Relaxed surfaces of Ga8O11F2 (C2/m)

Miller indices refer to the conventional cell with roughly a = 51.2 Å, b = 3.0 Å, c = 5.8 Å, beta = 86.8°. A slab's termination, or an adsorbate's site, needn't be the most stable one. Unless it was free, the lattice is the bulk crystal's, which may come from another functional.

A (100) slab (4 F, 16 Ga and 22 O atoms), relaxed in r2SCAN+rVV10:
42
Lattice="3.0312 0 0 0 5.7698 0 0 0 37.6131" pbc="T T F"
O 0 3.237 7.037
O 0 5.747 7.013
Ga 1.516 4.495 7.259
Ga 0 1.6 7.933
O 1.516 1.585 9.002
O 1.516 4.522 9.147
Ga 0 4.487 10.151
Ga 1.516 1.737 10.977
O 0 2.897 11.029
O 0 0.279 11.137
O 1.516 1.422 12.949
Ga 0 0.115 13.083
F 1.516 4.65 13.058
Ga 1.516 1.959 14.795
F 0 3.179 14.784
O 0 0.627 14.926
O 1.516 1.774 16.732
Ga 0 0.269 16.846
O 1.516 4.868 16.863
Ga 1.516 3.295 17.803
O 0 0.48 18.782
O 0 3.258 18.831
Ga 1.516 0.444 19.81
Ga 0 3.47 20.767
O 1.516 4.641 20.751
O 1.516 1.964 20.881
O 0 3.112 22.687
F 0 0.559 22.829
Ga 1.516 1.779 22.818
Ga 0 3.624 24.53
F 1.516 4.859 24.555
O 1.516 2.316 24.664
O 0 3.459 26.476
O 0 0.841 26.585
Ga 1.516 2.002 26.636
Ga 0 5.021 27.462
O 1.516 4.986 28.466
O 1.516 2.153 28.612
Ga 0 2.138 29.68
Ga 1.516 5.014 30.354
O 0 0.502 30.576
O 0 3.762 30.601

A (100) slab (8 F, 32 Ga and 44 O atoms), relaxed in r2SCAN+rVV10 with the first 44 atoms held:
84
Lattice="3.0312 0 0 0 5.7698 0 0 0 63.1254" pbc="T T F"
O 0 0.477 18.779
O 0 3.261 18.834
Ga 1.516 0.441 19.812
Ga 0 3.468 20.776
O 1.516 4.643 20.764
O 1.516 1.966 20.884
O 0 3.109 22.702
F 0 0.549 22.831
Ga 1.516 1.776 22.824
Ga 0 3.634 24.552
F 1.516 4.864 24.555
O 1.516 2.306 24.674
O 0 3.444 26.493
O 0 0.782 26.609
Ga 1.516 1.956 26.613
Ga 0 4.979 27.544
O 1.516 2.144 28.567
O 1.516 4.934 28.57
Ga 0 2.103 29.612
O 0 0.517 30.539
Ga 1.516 5.081 30.498
O 0 3.663 30.643
O 1.516 4.829 32.482
O 1.516 2.206 32.586
Ga 0 3.412 32.627
Ga 1.516 0.62 33.514
O 0 0.578 34.558
O 0 3.559 34.556
Ga 1.516 3.514 35.581
Ga 0 0.767 36.512
O 1.516 1.941 36.516
O 1.516 5.049 36.632
O 0 0.417 38.451
F 0 3.629 38.57
Ga 1.516 4.859 38.574
Ga 0 0.947 40.301
F 1.516 2.174 40.294
O 1.516 5.384 40.423
O 0 0.756 42.241
Ga 1.516 5.025 42.349
O 0 3.85 42.361
Ga 0 2.282 43.313
O 1.516 2.245 44.346
O 1.516 5.231 44.291
O 0 3.235 7.042
O 0 5.745 7.019
Ga 1.516 4.493 7.264
Ga 0 1.599 7.939
O 1.516 1.584 9.007
O 1.516 4.52 9.151
Ga 0 4.485 10.155
Ga 1.516 1.736 10.981
O 0 2.896 11.034
O 0 0.278 11.14
O 1.516 1.421 12.953
Ga 0 0.113 13.086
F 1.516 4.647 13.062
Ga 1.516 1.961 14.798
F 0 3.181 14.785
O 0 0.627 14.928
O 1.516 1.775 16.734
Ga 0 0.268 16.845
O 1.516 4.867 16.862
Ga 1.516 3.296 17.805
Ga 0 5.197 45.32
Ga 1.516 2.455 46.28
O 0 3.626 46.264
O 0 0.948 46.391
O 1.516 2.096 48.198
Ga 0 0.762 48.328
F 1.516 5.311 48.34
Ga 1.516 2.61 50.039
F 0 3.846 50.063
O 0 1.302 50.172
O 1.516 2.445 51.985
Ga 0 0.987 52.144
O 1.516 5.596 52.091
Ga 1.516 4.007 52.97
O 0 3.973 53.974
O 0 1.138 54.118
Ga 1.516 1.124 55.186
Ga 0 4 55.861
O 1.516 2.748 56.107
O 1.516 5.258 56.084
